Relaxed point defects in Sn5ZrCdO13 (C2/m)

Each is one defect in a periodic cell, named by the atoms that it adds and removes. Nearby atoms may have rearranged, and its site needn't be the most stable one. Unless it was free, the lattice is the bulk crystal's, which may come from another functional.

One O vacancy (Cd8O103Sn40Zr8, charge +2), loosely relaxed in r2SCAN:
159
Lattice="-0.5728 -6.4391 6.7519 0.5728 -6.4391 -6.7519 23.0622 -1.6098 -0.3953" pbc="T T T"
Sn 15.16 -8.055 -6.164
O 13.14 -8.019 -6.169
O 17.178 -8.048 -6.047
O 19.75 -8.039 -5.764
Sn 21.793 -8.046 -5.618
O 0.783 -6.443 -5.056
Sn 2.049 -8.052 -4.949
Sn 2.047 -4.834 -4.949
O 3.384 -6.442 -4.836
Cd 12.686 -6.433 -4.769
O 15.102 -6.429 -4.814
Sn 5.399 -6.446 -4.664
O 7.527 -6.445 -4.498
Zr 8.443 -8.252 -4.413
O 21.701 -9.658 -4.311
O 10.06 -9.563 -4.257
O 21.716 -6.436 -4.308
O 18.281 -9.656 -3.837
O 18.217 -6.432 -3.832
O 5.454 -8.07 -3.36
O 5.455 -4.82 -3.36
O 13.424 -7.933 -3.026
O 13.424 -4.934 -3.025
O 1.945 -8.052 -2.882
O 1.941 -4.827 -2.882
Zr 14.756 -9.671 -2.809
O 16.095 -11.247 -2.653
Zr 15.05 -6.432 -2.7
O 16.148 -8.115 -2.625
O 16.149 -4.75 -2.624
Sn 18.174 -11.262 -2.518
Sn 18.226 -8.056 -2.515
Sn 18.227 -4.808 -2.515
O 20.228 -11.269 -2.363
O 8.628 -8.035 -2.367
O 20.253 -8.037 -2.363
O 8.628 -4.857 -2.367
O 20.254 -4.837 -2.359
O 8.648 -11.286 -2.295
Sn 21.536 -9.664 -2.244
Sn 21.567 -6.439 -2.242
O 22.834 -11.271 -2.133
O 22.847 -8.057 -2.135
O 22.846 -4.82 -2.133
Sn 1.821 -9.658 -1.568
Cd 11.797 -8.102 -1.61
Sn 1.833 -6.44 -1.571
Cd 11.796 -4.783 -1.611
Sn 1.83 -3.217 -1.568
Cd 11.729 -11.373 -1.536
O 3.899 -6.442 -1.468
O 3.891 -9.663 -1.392
O 3.895 -3.224 -1.391
Sn 5.177 -11.273 -1.278
Sn 5.176 -8.051 -1.284
Sn 5.18 -4.837 -1.283
Sn 5.178 -1.613 -1.277
O 18.058 -12.873 -1.212
O 6.494 -9.656 -1.172
O 18.101 -9.657 -1.206
O 18.019 -6.433 -1.224
O 6.496 -3.232 -1.171
O 18.101 -3.209 -1.205
O 6.491 -6.446 -1.149
Sn 8.539 -9.661 -1.016
Sn 8.543 -6.446 -1.026
Sn 8.54 -3.234 -1.014
O 10.535 -9.68 -0.871
O 10.564 -6.443 -0.944
O 10.536 -3.206 -0.867
O 10.485 -12.882 -0.667
O 14.59 -12.868 -0.71
O 14.554 -9.627 -0.735
O 14.578 -6.433 -0.702
O 14.555 -3.233 -0.732
O 1.717 -11.266 -0.252
O 1.733 -8.048 -0.259
O 1.729 -4.831 -0.26
O 1.721 -1.611 -0.252
O 21.341 -12.876 -0.175
O 21.336 -9.655 -0.179
O 21.35 -6.438 -0.181
O 21.342 -3.217 -0.176
O 8.501 -8.046 0.309
O 8.5 -4.847 0.31
O 8.381 -11.26 0.36
O 8.383 -1.631 0.36
O 12.534 -8.103 0.541
O 12.534 -4.768 0.54
O 12.567 -11.287 0.58
Sn 14.586 -11.24 0.588
Sn 14.548 -8.048 0.63
Sn 14.547 -4.814 0.629
O 16.605 -11.253 0.704
O 16.585 -8.044 0.722
O 16.585 -4.82 0.721
O 5.1 -11.255 0.815
O 4.941 -8.039 0.768
O 4.944 -4.852 0.769
O 5.102 -1.635 0.815
Sn 17.901 -12.87 0.852
Sn 17.909 -9.647 0.853
Sn 17.887 -6.432 0.853
Sn 17.906 -3.219 0.854
O 19.182 -11.267 0.987
O 19.178 -8.033 0.957
O 19.179 -4.833 0.958
Sn 21.229 -11.263 1.134
Sn 21.225 -8.045 1.132
Sn 21.227 -4.831 1.133
Cd 11.277 -9.718 1.298
Cd 11.418 -6.436 1.279
Cd 11.281 -3.154 1.301
O 0.215 -9.647 1.696
O 0.213 -6.442 1.696
O 0.214 -3.233 1.696
Sn 1.506 -8.038 1.805
Sn 1.503 -4.846 1.805
O 2.782 -9.677 1.915
O 14.514 -9.658 1.919
O 2.821 -6.441 1.915
O 14.445 -6.431 1.918
O 2.784 -3.21 1.912
O 14.514 -3.203 1.917
Sn 4.772 -9.623 2.086
Sn 4.884 -6.448 2.092
Sn 4.775 -3.267 2.087
Zr 7.871 -11.077 2.339
O 6.818 -9.453 2.263
O 6.962 -6.447 2.258
O 6.82 -3.438 2.264
O 21.122 -9.652 2.443
Zr 8.339 -8.004 2.406
O 21.125 -6.438 2.441
Zr 8.339 -4.889 2.406
O 9.488 -9.768 2.497
O 9.694 -6.446 2.565
O 17.709 -9.648 2.915
O 17.67 -6.433 2.916
O 4.719 -8.037 3.412
O 4.72 -4.855 3.411
O 12.823 -8.045 3.84
O 12.821 -4.821 3.837
Zr 14.184 -9.635 3.945
O 1.383 -8.045 3.878
O 1.379 -4.831 3.877
Zr 14.218 -6.432 3.972
O 15.522 -8.057 4.1
Sn 17.601 -8.042 4.234
O 19.655 -8.046 4.392
Sn 20.965 -9.651 4.51
O 8.076 -8.046 4.459
Sn 20.954 -6.439 4.508
O 22.264 -8.044 4.621
Cd 11.156 -7.952 5.217
Sn 1.253 -6.438 5.188
O 3.31 -6.442 5.442
O 5.912 -6.444 5.58
Sn 7.951 -6.445 5.8

One O vacancy (Cd8O103Sn40Zr8, charge +3, atomic moments summing to 0.9 μB), loosely relaxed in r2SCAN:
159
Lattice="-0.5728 -6.4391 6.7519 0.5728 -6.4391 -6.7519 23.0622 -1.6098 -0.3953" pbc="T T T"
Sn 15.164 -8.052 -6.169
O 13.125 -8.009 -6.177
O 17.177 -8.047 -6.048
O 19.75 -8.04 -5.763
Sn 21.793 -8.046 -5.616
O 0.782 -6.443 -5.057
Sn 2.05 -8.053 -4.949
Sn 2.048 -4.834 -4.949
O 3.384 -6.443 -4.835
O 15.093 -6.429 -4.818
Sn 5.399 -6.445 -4.665
Cd 12.696 -6.433 -4.749
O 7.534 -6.447 -4.5
Zr 8.443 -8.253 -4.408
Zr 8.442 -4.64 -4.409
O 21.699 -9.659 -4.309
O 10.066 -9.564 -4.251
O 21.714 -6.436 -4.306
O 18.275 -9.656 -3.837
O 18.211 -6.432 -3.831
O 5.465 -8.07 -3.362
O 5.467 -4.82 -3.361
O 13.42 -7.931 -3.027
O 13.422 -4.934 -3.026
O 1.942 -8.052 -2.882
O 1.938 -4.828 -2.882
Zr 14.759 -9.669 -2.812
O 16.091 -11.245 -2.656
Zr 15.058 -6.432 -2.696
O 16.145 -8.118 -2.623
O 16.146 -4.747 -2.623
Sn 18.175 -11.262 -2.518
Sn 18.228 -8.057 -2.514
Sn 18.229 -4.808 -2.514
O 20.227 -11.269 -2.362
O 8.644 -8.039 -2.362
O 20.253 -8.037 -2.361
O 8.643 -4.854 -2.363
O 20.254 -4.838 -2.358
O 8.67 -11.294 -2.286
Sn 21.537 -9.663 -2.241
Sn 21.568 -6.439 -2.24
O 22.833 -11.271 -2.13
O 22.846 -8.057 -2.132
O 22.845 -4.819 -2.131
Cd 11.738 -11.37 -1.553
Sn 1.822 -9.658 -1.568
Cd 11.796 -8.103 -1.614
Sn 1.835 -6.44 -1.57
Cd 11.796 -4.783 -1.616
Sn 1.83 -3.218 -1.568
O 3.902 -6.442 -1.472
O 3.89 -9.66 -1.395
O 3.895 -3.227 -1.394
Sn 5.166 -11.271 -1.28
Sn 5.175 -8.051 -1.287
Sn 5.178 -4.837 -1.286
Sn 5.168 -1.614 -1.279
O 18.052 -12.872 -1.212
O 6.496 -9.66 -1.171
O 18.097 -9.657 -1.205
O 18.011 -6.433 -1.224
O 6.497 -3.229 -1.17
O 18.096 -3.209 -1.204
O 6.496 -6.446 -1.148
Sn 8.533 -9.663 -1.016
Sn 8.54 -6.447 -1.027
Sn 8.533 -3.232 -1.015
O 10.547 -9.695 -0.874
O 10.572 -6.443 -0.945
O 10.546 -3.191 -0.873
O 10.496 -12.882 -0.667
O 14.574 -12.867 -0.714
O 14.537 -9.631 -0.738
O 14.562 -6.432 -0.703
O 14.537 -3.228 -0.735
O 1.716 -11.266 -0.252
O 1.732 -8.048 -0.258
O 1.728 -4.831 -0.26
O 1.719 -1.611 -0.252
O 21.337 -12.876 -0.173
O 21.333 -9.656 -0.177
O 21.346 -6.438 -0.179
O 21.338 -3.217 -0.174
O 8.525 -8.05 0.308
O 8.524 -4.843 0.309
O 8.408 -11.266 0.363
O 8.41 -1.627 0.363
O 12.524 -8.107 0.54
O 12.524 -4.763 0.538
O 12.553 -11.297 0.574
Sn 14.589 -11.242 0.584
Sn 14.548 -8.05 0.627
Sn 14.547 -4.81 0.625
O 16.604 -11.254 0.703
O 16.581 -8.045 0.722
O 16.58 -4.819 0.721
O 5.106 -11.254 0.814
O 4.946 -8.039 0.766
O 4.948 -4.853 0.767
O 5.107 -1.636 0.815
Sn 17.904 -12.871 0.854
Sn 17.909 -9.647 0.854
Sn 17.886 -6.432 0.853
Sn 17.907 -3.219 0.855
O 19.181 -11.266 0.989
O 19.176 -8.032 0.959
O 19.177 -4.834 0.96
Sn 21.229 -11.264 1.137
Sn 21.224 -8.045 1.134
Sn 21.226 -4.831 1.134
Cd 11.278 -9.717 1.311
Cd 11.423 -6.435 1.291
Cd 11.28 -3.154 1.312
O 0.213 -9.648 1.696
O 0.211 -6.442 1.696
O 0.212 -3.234 1.696
Sn 1.507 -8.038 1.806
Sn 1.504 -4.846 1.805
O 2.782 -9.677 1.916
O 14.495 -9.662 1.913
O 2.821 -6.442 1.916
O 14.428 -6.43 1.911
O 2.784 -3.21 1.914
O 14.495 -3.196 1.911
Sn 4.772 -9.622 2.085
Sn 4.884 -6.447 2.09
Sn 4.774 -3.27 2.086
O 6.825 -9.451 2.262
O 6.969 -6.446 2.255
O 6.825 -3.441 2.263
O 21.12 -9.652 2.445
Zr 8.34 -8.002 2.405
O 21.122 -6.438 2.444
Zr 8.34 -4.89 2.405
O 9.491 -9.768 2.501
O 9.702 -6.445 2.574
O 17.703 -9.648 2.915
O 17.663 -6.432 2.916
O 4.726 -8.037 3.411
O 4.726 -4.856 3.411
O 12.818 -8.043 3.833
O 12.818 -4.823 3.831
Zr 14.187 -9.634 3.942
O 1.378 -8.045 3.878
O 1.376 -4.83 3.877
Zr 14.227 -6.432 3.966
O 15.519 -8.058 4.096
Sn 17.602 -8.042 4.234
O 19.654 -8.045 4.393
Sn 20.964 -9.652 4.512
O 8.097 -8.039 4.467
Sn 20.954 -6.439 4.511
O 22.261 -8.044 4.623
Cd 11.163 -7.954 5.198
Sn 1.252 -6.437 5.188
O 3.306 -6.442 5.44
O 5.904 -6.444 5.58
Sn 7.925 -6.447 5.803

One Cd vacancy (Cd7O104Sn40Zr8, charge -2), loosely relaxed in r2SCAN:
159
Lattice="-0.5728 -6.4391 6.7519 0.5728 -6.4391 -6.7519 23.0622 -1.6098 -0.3953" pbc="T T T"
Sn 15.132 -8.021 -6.132
O 17.201 -8.045 -5.998
O 19.784 -8.045 -5.76
Sn 21.822 -8.047 -5.596
O 0.807 -6.441 -5.037
Sn 2.113 -8.053 -4.925
Sn 2.113 -4.832 -4.925
O 3.397 -6.443 -4.809
O 15.181 -6.428 -4.806
Sn 5.466 -6.45 -4.656
O 7.48 -6.447 -4.523
Zr 8.903 -8.017 -4.377
Zr 8.904 -4.879 -4.377
O 21.723 -9.657 -4.284
O 21.72 -6.437 -4.285
O 10.194 -9.681 -4.227
O 10.118 -6.448 -4.152
O 18.321 -9.647 -3.808
O 18.334 -6.429 -3.808
O 5.31 -8.06 -3.341
O 5.31 -4.838 -3.342
O 13.457 -8.075 -2.885
O 1.904 -8.049 -2.863
O 1.905 -4.83 -2.863
O 13.457 -4.786 -2.887
Zr 14.821 -9.653 -2.772
Zr 14.744 -6.43 -2.813
O 16.173 -11.262 -2.657
O 16.144 -8.018 -2.632
O 16.144 -4.842 -2.631
Sn 18.192 -11.257 -2.494
Sn 18.17 -8.034 -2.497
Sn 18.17 -4.821 -2.498
O 20.246 -11.262 -2.332
O 8.453 -11.245 -2.345
O 8.544 -8.064 -2.32
O 20.235 -8.045 -2.334
O 8.544 -4.831 -2.32
O 20.235 -4.821 -2.334
Sn 21.529 -9.651 -2.221
Sn 21.519 -6.434 -2.223
O 22.829 -11.263 -2.11
O 22.824 -8.042 -2.11
O 22.826 -4.829 -2.11
Cd 11.774 -11.298 -1.577
Sn 1.814 -9.658 -1.552
Cd 11.7 -8.08 -1.648
Sn 1.809 -6.438 -1.553
Cd 11.701 -4.807 -1.649
Sn 1.812 -3.22 -1.552
O 3.848 -9.663 -1.398
O 3.846 -6.444 -1.397
O 3.846 -3.224 -1.398
Sn 5.161 -11.274 -1.278
Sn 5.154 -8.052 -1.278
Sn 5.153 -4.836 -1.278
Sn 5.16 -1.616 -1.278
O 18.133 -12.869 -1.179
O 18.117 -9.645 -1.181
O 6.44 -6.445 -1.159
O 18.128 -6.429 -1.177
O 18.117 -3.214 -1.181
O 6.429 -9.66 -1.133
O 6.429 -3.232 -1.134
Sn 8.498 -9.67 -1.015
Sn 8.51 -6.448 -1.022
Sn 8.498 -3.225 -1.015
O 10.496 -9.676 -0.864
O 10.517 -6.443 -0.875
O 10.496 -3.211 -0.865
O 14.748 -12.867 -0.713
O 14.702 -9.637 -0.699
O 14.592 -6.429 -0.705
O 14.7 -3.22 -0.698
O 21.366 -12.876 -0.155
O 1.695 -11.269 -0.242
O 21.365 -9.656 -0.155
O 1.694 -8.048 -0.241
O 21.359 -6.437 -0.155
O 1.695 -4.83 -0.24
O 21.365 -3.218 -0.155
O 1.694 -1.61 -0.241
O 8.418 -11.285 0.29
O 8.389 -8.055 0.294
O 8.39 -4.839 0.294
O 8.42 -1.606 0.289
O 12.614 -11.333 0.452
O 12.523 -8.11 0.538
O 12.522 -4.76 0.537
O 12.61 -1.535 0.455
Sn 14.562 -11.27 0.621
Sn 14.534 -8.045 0.617
Sn 14.533 -4.811 0.616
O 4.92 -11.279 0.776
O 16.629 -11.255 0.754
O 4.928 -8.054 0.779
O 16.61 -8.031 0.757
O 4.927 -4.842 0.779
O 16.609 -4.83 0.757
O 4.92 -1.618 0.776
Sn 17.902 -12.871 0.878
Sn 17.897 -9.647 0.877
Sn 17.902 -6.432 0.88
Sn 17.897 -3.216 0.878
O 19.211 -11.258 0.992
O 19.208 -8.043 0.997
O 19.207 -4.822 0.997
Sn 21.248 -11.267 1.156
Sn 21.248 -8.047 1.156
Sn 21.248 -4.827 1.156
Cd 11.379 -9.884 1.316
Cd 11.374 -6.436 1.29
Cd 11.377 -2.989 1.315
O 0.234 -9.662 1.714
O 0.234 -6.441 1.714
O 0.234 -3.222 1.714
Sn 1.538 -8.053 1.826
Sn 1.539 -4.832 1.827
O 2.827 -9.662 1.94
O 14.54 -9.649 1.933
O 2.822 -6.443 1.944
O 14.495 -6.428 1.916
O 2.827 -3.224 1.941
O 14.539 -3.207 1.932
Sn 4.901 -9.671 2.094
Sn 4.887 -6.45 2.1
Sn 4.901 -3.228 2.094
O 6.92 -9.679 2.218
O 6.908 -6.447 2.236
O 6.919 -3.215 2.216
Zr 8.264 -8.067 2.382
Zr 8.263 -4.826 2.381
O 9.62 -9.651 2.524
O 21.151 -9.656 2.467
O 9.582 -6.445 2.463
O 21.149 -6.436 2.467
O 17.748 -9.649 2.944
O 17.763 -6.429 2.945
O 4.739 -8.061 3.41
O 4.738 -4.837 3.41
O 12.917 -8.041 3.839
O 12.916 -4.82 3.839
O 1.33 -8.05 3.888
O 1.331 -4.829 3.889
Zr 14.249 -9.647 3.98
Zr 14.238 -6.43 3.98
O 15.6 -8.036 4.095
Sn 17.62 -8.038 4.258
O 7.881 -8.086 4.408
O 19.674 -8.044 4.419
Sn 20.957 -9.656 4.53
Sn 20.961 -6.434 4.531
O 22.257 -8.046 4.641
Cd 11.203 -8.028 5.176
Sn 1.243 -6.44 5.199
O 3.278 -6.444 5.349
O 9.879 -6.443 5.529
O 5.863 -6.446 5.608
Sn 7.936 -6.444 5.711

One Cd vacancy (Cd7O104Sn40Zr8, charge -1, atomic moments summing to 0.9 μB), loosely relaxed in r2SCAN:
159
Lattice="-0.5728 -6.4391 6.7519 0.5728 -6.4391 -6.7519 23.0622 -1.6098 -0.3953" pbc="T T T"
O 13.171 -7.924 -6.332
Sn 15.168 -8.013 -6.141
O 17.21 -8.044 -5.998
O 19.789 -8.049 -5.758
Sn 21.835 -8.049 -5.596
O 0.816 -6.441 -5.038
Sn 2.12 -8.053 -4.924
Sn 2.123 -4.831 -4.924
O 3.406 -6.444 -4.807
O 15.144 -6.428 -4.818
Sn 5.471 -6.45 -4.652
O 7.493 -6.448 -4.51
Zr 8.904 -8.014 -4.365
Zr 8.905 -4.882 -4.365
O 21.717 -9.658 -4.285
O 21.717 -6.437 -4.287
O 10.216 -9.678 -4.213
O 10.133 -6.449 -4.138
O 18.297 -9.645 -3.81
O 18.311 -6.428 -3.81
O 5.329 -8.059 -3.337
O 5.329 -4.838 -3.337
O 13.441 -8.076 -2.898
O 1.909 -8.048 -2.862
O 1.91 -4.829 -2.863
O 13.441 -4.784 -2.899
Zr 14.814 -9.65 -2.778
Zr 14.733 -6.43 -2.807
O 16.158 -11.256 -2.666
O 16.125 -8.018 -2.63
O 16.125 -4.841 -2.629
Sn 18.191 -11.257 -2.496
Sn 18.167 -8.034 -2.496
Sn 18.167 -4.822 -2.496
O 8.49 -11.25 -2.33
O 20.239 -11.262 -2.335
O 8.58 -8.071 -2.303
O 20.227 -8.045 -2.335
O 8.58 -4.827 -2.303
O 20.227 -4.822 -2.335
Sn 21.53 -9.65 -2.221
Sn 21.521 -6.434 -2.223
O 22.828 -11.262 -2.108
O 22.823 -8.041 -2.111
O 22.824 -4.828 -2.11
Cd 11.725 -11.291 -1.666
Cd 11.675 -8.072 -1.677
Cd 11.675 -4.814 -1.678
Sn 1.817 -9.658 -1.552
Sn 1.813 -6.438 -1.552
Sn 1.814 -3.219 -1.552
O 3.855 -9.663 -1.396
O 3.855 -6.444 -1.394
O 3.854 -3.225 -1.397
Sn 5.16 -11.274 -1.275
Sn 5.157 -8.052 -1.275
Sn 5.157 -4.836 -1.276
Sn 5.16 -1.616 -1.275
O 18.113 -12.869 -1.182
O 18.094 -9.646 -1.183
O 6.454 -6.446 -1.154
O 18.1 -6.429 -1.178
O 18.095 -3.213 -1.183
O 6.44 -9.661 -1.13
O 6.44 -3.231 -1.13
Sn 8.498 -9.675 -1.001
Sn 8.514 -6.45 -1.011
Sn 8.498 -3.224 -1.002
O 10.515 -9.689 -0.856
O 10.529 -6.443 -0.862
O 10.514 -3.198 -0.857
O 14.735 -12.866 -0.718
O 14.647 -9.655 -0.7
O 14.552 -6.429 -0.707
O 14.646 -3.201 -0.7
O 21.358 -12.877 -0.156
O 1.702 -11.268 -0.241
O 21.355 -9.655 -0.156
O 1.7 -8.047 -0.241
O 21.35 -6.437 -0.156
O 1.7 -4.829 -0.241
O 21.356 -3.22 -0.156
O 1.7 -1.61 -0.241
O 8.442 -11.286 0.304
O 8.422 -8.06 0.306
O 8.423 -4.837 0.305
O 8.442 -1.609 0.303
O 12.601 -11.386 0.421
O 12.507 -8.136 0.539
O 12.506 -4.734 0.539
Sn 14.597 -11.279 0.613
Sn 14.528 -8.047 0.613
Sn 14.526 -4.808 0.611
O 4.94 -11.278 0.781
O 16.638 -11.258 0.754
O 4.951 -8.054 0.784
O 16.592 -8.039 0.755
O 4.95 -4.841 0.784
O 16.591 -4.822 0.755
O 4.94 -1.617 0.781
Sn 17.929 -12.872 0.881
Sn 17.91 -9.645 0.879
Sn 17.892 -6.432 0.88
Sn 17.911 -3.22 0.88
O 19.215 -11.255 0.994
O 19.2 -8.037 0.998
O 19.2 -4.828 0.998
Sn 21.26 -11.266 1.156
Sn 21.251 -8.046 1.156
Sn 21.251 -4.829 1.156
Cd 11.373 -9.896 1.309
Cd 11.38 -6.435 1.294
Cd 11.371 -2.976 1.307
O 0.242 -9.661 1.713
O 0.236 -6.44 1.713
O 0.237 -3.221 1.713
Sn 1.545 -8.051 1.827
Sn 1.542 -4.831 1.827
O 2.836 -9.66 1.942
O 14.489 -9.67 1.916
O 2.831 -6.442 1.945
O 14.461 -6.427 1.904
O 2.834 -3.225 1.943
O 14.487 -3.185 1.914
Sn 4.907 -9.671 2.098
Sn 4.894 -6.449 2.102
Sn 4.906 -3.227 2.098
O 6.936 -9.679 2.23
O 6.927 -6.447 2.242
O 6.935 -3.216 2.23
Zr 8.267 -8.067 2.39
Zr 8.267 -4.827 2.389
O 9.641 -9.655 2.539
O 21.145 -9.655 2.466
O 9.602 -6.446 2.487
O 21.143 -6.437 2.467
O 17.724 -9.651 2.942
O 17.734 -6.428 2.942
O 4.759 -8.06 3.414
O 4.759 -4.837 3.414
O 12.906 -8.037 3.833
O 12.904 -4.823 3.833
O 1.334 -8.049 3.889
O 1.334 -4.829 3.89
Zr 14.242 -9.648 3.974
Zr 14.24 -6.429 3.967
O 15.585 -8.041 4.086
Sn 17.618 -8.038 4.256
O 7.917 -8.084 4.423
O 19.667 -8.044 4.416
Sn 20.958 -9.656 4.53
Sn 20.962 -6.434 4.531
O 22.255 -8.046 4.644
Cd 11.154 -8.035 5.086
Sn 1.244 -6.439 5.2
O 3.284 -6.444 5.351
O 5.873 -6.446 5.613
O 9.894 -6.443 5.586
Sn 7.935 -6.447 5.726

One Zr vacancy (Cd8O104Sn40Zr7, charge -4), loosely relaxed in r2SCAN:
159
Lattice="-0.5728 -6.4391 6.7519 0.5728 -6.4391 -6.7519 23.0622 -1.6098 -0.3953" pbc="T T T"
Sn 15.107 -8.044 -6.179
O 17.204 -8.036 -5.988
O 19.798 -8.043 -5.738
Cd 11.864 -6.46 -5.69
Sn 21.835 -8.05 -5.56
O 0.815 -6.443 -5
Sn 2.144 -8.05 -4.883
O 15.045 -6.432 -4.853
Sn 2.127 -4.828 -4.884
O 3.397 -6.434 -4.76
Sn 5.496 -6.439 -4.617
O 7.442 -6.63 -4.546
Zr 8.863 -7.921 -4.351
O 10.227 -9.71 -4.209
O 21.727 -9.657 -4.246
O 21.727 -6.439 -4.248
O 10.628 -6.805 -3.982
O 18.362 -9.642 -3.786
O 18.359 -6.429 -3.788
O 5.252 -8.065 -3.294
O 5.293 -4.834 -3.298
O 13.545 -11.262 -2.871
O 13.512 -8.072 -2.912
O 13.44 -4.82 -2.936
Zr 14.828 -9.64 -2.795
O 1.889 -8.052 -2.823
Zr 14.711 -6.404 -2.787
O 1.872 -4.831 -2.827
Cd 10.7 -4.836 -2.812
O 16.204 -11.261 -2.67
O 16.145 -4.821 -2.682
O 16.169 -8.006 -2.641
Sn 18.203 -11.258 -2.482
Sn 18.172 -8.033 -2.475
Sn 18.154 -4.82 -2.484
O 8.475 -11.282 -2.328
O 20.255 -11.264 -2.302
O 8.514 -8.088 -2.294
O 20.241 -8.042 -2.296
O 8.434 -4.835 -2.321
O 20.233 -4.825 -2.302
Sn 21.532 -9.649 -2.184
Sn 21.522 -6.431 -2.185
O 22.828 -11.262 -2.07
O 22.825 -8.041 -2.071
Cd 11.487 -7.938 -2.096
O 22.821 -4.823 -2.073
Cd 11.642 -11.274 -1.88
Sn 1.818 -9.663 -1.511
Sn 1.815 -6.438 -1.513
Sn 1.812 -3.222 -1.514
O 3.84 -9.683 -1.366
O 3.836 -6.434 -1.37
O 3.834 -3.237 -1.371
O 18.141 -12.867 -1.159
Sn 5.183 -11.279 -1.228
O 18.142 -9.652 -1.159
Sn 5.143 -8.065 -1.234
O 18.138 -6.424 -1.156
Sn 5.175 -4.836 -1.239
O 18.139 -3.219 -1.157
Sn 5.141 -1.61 -1.235
O 6.437 -9.661 -1.076
O 10.562 -9.609 -1.064
O 6.411 -6.471 -1.071
O 6.41 -3.203 -1.072
Sn 8.533 -9.702 -0.963
Sn 8.488 -6.424 -1.041
O 10.499 -6.323 -1.046
Sn 8.487 -3.25 -1.035
O 10.499 -3.35 -1.043
O 14.767 -12.863 -0.708
O 14.768 -9.659 -0.709
O 14.715 -6.402 -0.705
O 14.716 -3.244 -0.704
O 1.672 -11.27 -0.202
O 1.686 -8.05 -0.204
O 1.674 -4.83 -0.204
O 1.686 -1.612 -0.204
O 21.376 -12.877 -0.119
O 21.371 -9.658 -0.12
O 21.372 -6.437 -0.118
O 21.367 -3.22 -0.119
O 8.659 -11.279 0.311
O 12.551 -11.268 0.349
O 8.549 -8.044 0.316
O 12.568 -8.023 0.316
O 8.382 -4.839 0.331
O 8.551 -1.634 0.322
O 12.566 -1.63 0.318
Sn 14.54 -11.259 0.59
Sn 14.535 -8.041 0.573
Sn 14.539 -4.823 0.635
O 4.882 -11.272 0.812
O 16.627 -11.263 0.802
O 16.631 -8.051 0.763
O 4.824 -8.042 0.802
O 4.921 -4.832 0.819
O 12.593 -4.826 0.808
O 16.635 -4.823 0.783
O 4.823 -1.626 0.802
Sn 17.906 -12.873 0.898
Sn 17.906 -9.654 0.898
Sn 17.897 -6.437 0.901
Sn 17.899 -3.211 0.901
O 19.226 -11.264 1.01
O 19.224 -8.044 1.014
Cd 11.236 -6.45 1.034
O 19.22 -4.825 1.026
Cd 11.233 -3.204 1.038
Cd 11.298 -9.634 1.064
Sn 21.264 -11.268 1.192
Sn 21.26 -8.05 1.191
Sn 21.257 -4.829 1.193
O 0.243 -9.651 1.753
O 0.24 -6.441 1.751
O 0.238 -3.214 1.752
O 14.471 -9.651 1.901
Sn 1.572 -8.044 1.868
O 14.611 -6.473 1.922
Sn 1.55 -4.826 1.867
O 14.61 -3.174 1.922
O 2.823 -9.664 1.991
O 2.826 -6.425 1.992
O 2.827 -3.232 1.994
Sn 4.921 -9.667 2.136
Sn 4.931 -6.453 2.135
Sn 4.933 -3.213 2.137
O 6.869 -9.479 2.204
O 6.945 -6.481 2.242
O 6.946 -3.193 2.243
Zr 8.292 -8.189 2.399
Zr 8.303 -4.837 2.395
O 21.149 -9.658 2.504
O 9.656 -6.402 2.539
O 21.159 -6.44 2.506
O 10.056 -9.307 2.772
O 17.787 -9.65 2.964
O 17.788 -6.437 2.967
O 4.678 -8.041 3.457
O 4.761 -4.834 3.452
O 12.936 -8.011 3.841
O 1.316 -8.048 3.928
O 1.3 -4.832 3.927
Zr 14.14 -9.676 3.966
Zr 14.255 -6.445 3.957
O 15.597 -8.077 4.112
Sn 17.599 -8.044 4.278
O 7.941 -8.027 4.458
O 19.668 -8.041 4.456
Sn 20.945 -9.655 4.568
Sn 20.963 -6.437 4.569
Cd 10.916 -8.175 4.661
O 22.251 -8.051 4.681
Sn 1.242 -6.439 5.241
O 3.266 -6.429 5.386
O 5.864 -6.457 5.675
O 9.989 -6.501 5.685
Sn 7.959 -6.42 5.796
